Relaxed crystal structures

Ba24W7O42(SO6) (Fm-3m), relaxed in HSE06:
{"group": "Fm-3m", "cell": {"a": 17.551}, "sites": [["Ba", "8c", 0.25, 0.25, 0.25], ["Ba", "24e", 0.2575, 0, 0], ["Ba", "32f", 0.1236, 0.1236, 0.1236], ["Ba", "32f", 0.3761, 0.3761, 0.3761], ["W", "4a", 0, 0, 0], ["W", "24d", 0, 0.25, 0.25], ["S", "4b", 0.5, 0.5, 0.5], ["O", "24e", 0.1096, 0, 0], ["O", "24e", 0.4033, 0, 0], ["O", "48g", 0.1082, 0.25, 0.25], ["O", "96j", 0, 0.141, 0.25]]}

Ba24MnVW6O48 (Fm-3m), no spin, relaxed in HSE06:
{"group": "Fm-3m", "cell": {"a": 17.594}, "sites": [["Ba", "8c", 0.25, 0.25, 0.25], ["Ba", "24e", 0.2548, 0, 0], ["Ba", "32f", 0.1176, 0.1176, 0.1176], ["Ba", "32f", 0.3698, 0.3698, 0.3698], ["V", "4a", 0, 0, 0], ["W", "24d", 0, 0.25, 0.25], ["Mn", "4b", 0.5, 0.5, 0.5], ["O", "24e", 0.1074, 0, 0], ["O", "24e", 0.3988, 0, 0], ["O", "48g", 0.1083, 0.25, 0.25], ["O", "96j", 0, 0.1412, 0.25]]}

Ba24TaW6ReO48 (Fm-3m), no spin, relaxed in HSE06:
{"group": "Fm-3m", "cell": {"a": 17.696}, "sites": [["Ba", "8c", 0.25, 0.25, 0.25], ["Ba", "24e", 0.2537, 0, 0], ["Ba", "32f", 0.12, 0.12, 0.12], ["Ba", "32f", 0.369, 0.369, 0.369], ["Ta", "4a", 0, 0, 0], ["W", "24d", 0, 0.25, 0.25], ["Re", "4b", 0.5, 0.5, 0.5], ["O", "24e", 0.1122, 0, 0], ["O", "24e", 0.3951, 0, 0], ["O", "48g", 0.1084, 0.25, 0.25], ["O", "96j", 0, 0.1419, 0.2501]]}

Ba24W6AsBrO48 (Fm-3m), no spin, relaxed in HSE06:
{"group": "Fm-3m", "cell": {"a": 17.571}, "sites": [["Ba", "8c", 0.25, 0.25, 0.25], ["Ba", "24e", 0.2538, 0, 0], ["Ba", "32f", 0.1184, 0.1184, 0.1184], ["Ba", "32f", 0.3701, 0.3701, 0.3701], ["As", "4a", 0, 0, 0], ["W", "24d", 0, 0.25, 0.25], ["Br", "4b", 0.5, 0.5, 0.5], ["O", "24e", 0.1064, 0, 0], ["O", "24e", 0.3985, 0, 0], ["O", "48g", 0.1083, 0.25, 0.25], ["O", "96j", 0, 0.1411, 0.2501]]}

Ba24W6TcSbO48 (Fm-3m), relaxed in r2SCAN:
{"group": "Fm-3m", "cell": {"a": 17.713}, "sites": [["Ba", "8c", 0.25, 0.25, 0.25], ["Ba", "24e", 0.2523, 0, 0], ["Ba", "32f", 0.1209, 0.1209, 0.1209], ["Ba", "32f", 0.3701, 0.3701, 0.3701], ["Sb", "4a", 0, 0, 0], ["W", "24d", 0, 0.25, 0.25], ["Tc", "4b", 0.5, 0.5, 0.5], ["O", "24e", 0.1122, 0, 0], ["O", "24e", 0.3946, 0, 0], ["O", "48g", 0.1086, 0.25, 0.25], ["O", "96j", 0, 0.1417, 0.2502]]}

Ba24W7O42(SO6) (Fm-3m), relaxed in r2SCAN:
{"group": "Fm-3m", "cell": {"a": 17.587}, "sites": [["Ba", "8c", 0.25, 0.25, 0.25], ["Ba", "24e", 0.2576, 0, 0], ["Ba", "32f", 0.1237, 0.1237, 0.1237], ["Ba", "32f", 0.3759, 0.3759, 0.3759], ["W", "4a", 0, 0, 0], ["W", "24d", 0, 0.25, 0.25], ["S", "4b", 0.5, 0.5, 0.5], ["O", "24e", 0.1098, 0, 0], ["O", "24e", 0.4028, 0, 0], ["O", "48g", 0.1084, 0.25, 0.25], ["O", "96j", 0, 0.1408, 0.2499]]}

Ba24W7SeO48 (Fm-3m), relaxed in HSE06:
{"group": "Fm-3m", "cell": {"a": 17.603}, "sites": [["Ba", "8c", 0.25, 0.25, 0.25], ["Ba", "24e", 0.254, 0, 0], ["Ba", "32f", 0.1243, 0.1243, 0.1243], ["Ba", "32f", 0.3755, 0.3755, 0.3755], ["W", "4a", 0, 0, 0], ["W", "24d", 0, 0.25, 0.25], ["Se", "4b", 0.5, 0.5, 0.5], ["O", "24e", 0.1091, 0, 0], ["O", "24e", 0.3973, 0, 0], ["O", "48g", 0.1083, 0.25, 0.25], ["O", "96j", 0, 0.1413, 0.25]]}

Ba24W7TeO48 (Fm-3m), relaxed in HSE06:
{"group": "Fm-3m", "cell": {"a": 17.668}, "sites": [["Ba", "8c", 0.25, 0.25, 0.25], ["Ba", "24e", 0.2509, 0, 0], ["Ba", "32f", 0.1247, 0.1247, 0.1247], ["Ba", "32f", 0.3743, 0.3743, 0.3743], ["W", "4a", 0, 0, 0], ["W", "24d", 0, 0.25, 0.25], ["Te", "4b", 0.5, 0.5, 0.5], ["O", "24e", 0.1084, 0, 0], ["O", "24e", 0.3914, 0, 0], ["O", "48g", 0.1083, 0.25, 0.25], ["O", "96j", 0, 0.1417, 0.2499]]}

Ba24W7MoO48 (Fm-3m), relaxed in HSE06:
{"group": "Fm-3m", "cell": {"a": 17.663}, "sites": [["Ba", "8c", 0.25, 0.25, 0.25], ["Ba", "24e", 0.25, 0, 0], ["Ba", "32f", 0.125, 0.125, 0.125], ["Ba", "32f", 0.3754, 0.3754, 0.3754], ["W", "4a", 0, 0, 0], ["W", "24d", 0, 0.25, 0.25], ["Mo", "4b", 0.5, 0.5, 0.5], ["O", "24e", 0.1083, 0, 0], ["O", "24e", 0.3922, 0, 0], ["O", "48g", 0.1083, 0.25, 0.25], ["O", "96j", 0, 0.1417, 0.2501]]}

Ba24CrW7O48 (Fm-3m), relaxed in HSE06:
{"group": "Fm-3m", "cell": {"a": 17.623}, "sites": [["Ba", "8c", 0.25, 0.25, 0.25], ["Ba", "24e", 0.2478, 0, 0], ["Ba", "32f", 0.1233, 0.1233, 0.1233], ["Ba", "32f", 0.3751, 0.3751, 0.3751], ["Cr", "4a", 0, 0, 0], ["W", "4b", 0.5, 0.5, 0.5], ["W", "24d", 0, 0.25, 0.25], ["O", "24e", 0.1033, 0, 0], ["O", "24e", 0.3912, 0, 0], ["O", "48g", 0.1081, 0.25, 0.25], ["O", "96j", 0, 0.1414, 0.2499]]}

Ba24W6TcSbO48 (Fm-3m), no spin, relaxed in HSE06:
{"group": "Fm-3m", "cell": {"a": 17.678}, "sites": [["Ba", "8c", 0.25, 0.25, 0.25], ["Ba", "24e", 0.2529, 0, 0], ["Ba", "32f", 0.1204, 0.1204, 0.1204], ["Ba", "32f", 0.3696, 0.3696, 0.3696], ["Sb", "4a", 0, 0, 0], ["W", "24d", 0, 0.25, 0.25], ["Tc", "4b", 0.5, 0.5, 0.5], ["O", "24e", 0.1122, 0, 0], ["O", "24e", 0.3953, 0, 0], ["O", "48g", 0.1084, 0.25, 0.25], ["O", "96j", 0, 0.1418, 0.2502]]}
